Relaxed structures: P-3m1 PtS2(0001) on Cmcm CaSO4(100)

4 cells of PtS2(0001) on 1 of CaSO4(100), with [1-100] along [010]; the film is strained by +0.3% and −2.0% in the plane and +1.3% along its normal. The learned potential PET-MAD placed the film on the substrate, for up to three pairs of terminations. DFT then relaxed up to 6 Å on each side of the interface, with the rest of the substrate held and the rest of the film rigid, and the same atoms of each slab alone.

The strained slab of P-3m1 PtS2(0001) alone (20 Pt and 40 S atoms), relaxed in r2SCAN+rVV10:
60
Lattice="6.1802 0 0 0 6.9712 0 0 0 38.4" pbc="T T F"
S 1.013 1.732 7.656
S 4.103 3.474 7.656
S 1.013 5.217 7.656
S 4.103 6.96 7.656
Pt 5.148 1.731 8.91
Pt 2.058 3.474 8.91
Pt 5.148 5.217 8.91
Pt 2.058 6.96 8.91
S 3.104 1.732 10.141
S 0.014 3.475 10.141
S 3.104 5.218 10.141
S 0.014 6.96 10.141
S 1.078 1.734 12.795
S 4.168 3.477 12.795
S 1.078 5.22 12.795
S 4.168 6.963 12.795
Pt 5.21 1.736 14.039
Pt 2.12 3.479 14.039
Pt 5.21 5.222 14.039
Pt 2.12 6.964 14.039
S 3.164 1.736 15.282
S 0.074 3.479 15.282
S 3.164 5.222 15.282
S 0.074 6.965 15.282
S 1.078 1.734 17.956
S 4.168 3.477 17.956
S 1.078 5.22 17.956
S 4.168 6.963 17.956
Pt 5.21 1.736 19.2
Pt 2.12 3.479 19.2
Pt 5.21 5.222 19.2
Pt 2.12 6.964 19.2
S 3.164 1.736 20.443
S 0.074 3.479 20.443
S 3.164 5.222 20.443
S 0.074 6.965 20.443
S 1.078 1.734 23.116
S 4.168 3.477 23.116
S 1.078 5.22 23.116
S 4.168 6.963 23.116
Pt 5.21 1.736 24.36
Pt 2.12 3.479 24.36
Pt 5.21 5.222 24.36
Pt 2.12 6.964 24.36
S 3.164 1.736 25.603
S 0.074 3.479 25.603
S 3.164 5.222 25.603
S 0.074 6.965 25.603
S 1.136 1.725 28.258
S 4.226 3.468 28.258
S 1.136 5.211 28.258
S 4.226 6.954 28.258
Pt 5.271 1.724 29.489
Pt 2.181 3.467 29.489
Pt 5.271 5.21 29.489
Pt 2.181 6.953 29.489
S 3.226 1.726 30.744
S 0.136 3.468 30.744
S 3.226 5.211 30.744
S 0.136 6.954 30.744
